Relaxed structures from a DFT study of a free-standing (101) film of 6 cation layers cut from rutile (P42/mnm) SnO2; with 1 HF taken up on each face per 27 Å² cell

They can include metastable forms, forms that only their symmetry keeps from distorting, and reference structures, such as a clean host or a free molecule. Many lattices were held, and may come from another functional. Learned potentials proposed many of the starting structures, and made any amorphous part.

A film (2 F, 2 H, 24 O and 12 Sn atoms), relaxed in r2SCAN+rVV10:
40
Lattice="4.7479 0 0 0 5.7259 0 0 0 30.5" pbc="T T F"
F 1.026 3.32 6.976
H 2.449 3.883 7.358
O 3.699 1.516 7.807
O 3.19 4.411 7.768
Sn 4.637 3.091 8.565
Sn 2.423 0.333 8.706
O 0.84 4.887 9.329
O 1.386 1.972 9.455
O 3.25 0.45 10.544
O 3.796 3.347 10.451
Sn 0.006 4.994 11.25
Sn 2.343 2.15 11.283
O 0.896 0.939 12.083
O 1.447 3.814 12.073
O 3.271 2.264 13.119
O 3.836 5.112 13.116
Sn 4.729 1.06 13.925
Sn 2.37 3.934 13.927
O 0.905 2.734 14.724
O 1.454 5.599 14.728
O 3.828 1.196 15.777
O 3.279 4.057 15.773
Sn 0.004 2.87 16.576
Sn 2.363 5.722 16.574
O 1.462 1.665 17.381
O 0.897 4.544 17.385
O 3.286 0.116 18.428
O 3.837 2.991 18.418
Sn 2.39 1.78 19.218
Sn 4.727 4.662 19.251
O 1.483 3.48 19.957
O 0.937 0.583 20.05
O 3.346 1.958 21.046
O 3.892 4.769 21.171
Sn 2.31 3.596 21.795
Sn 0.095 0.839 21.936
O 1.034 2.414 22.694
O 1.542 5.245 22.732
H 2.283 0.047 23.142
F 3.705 0.609 23.524
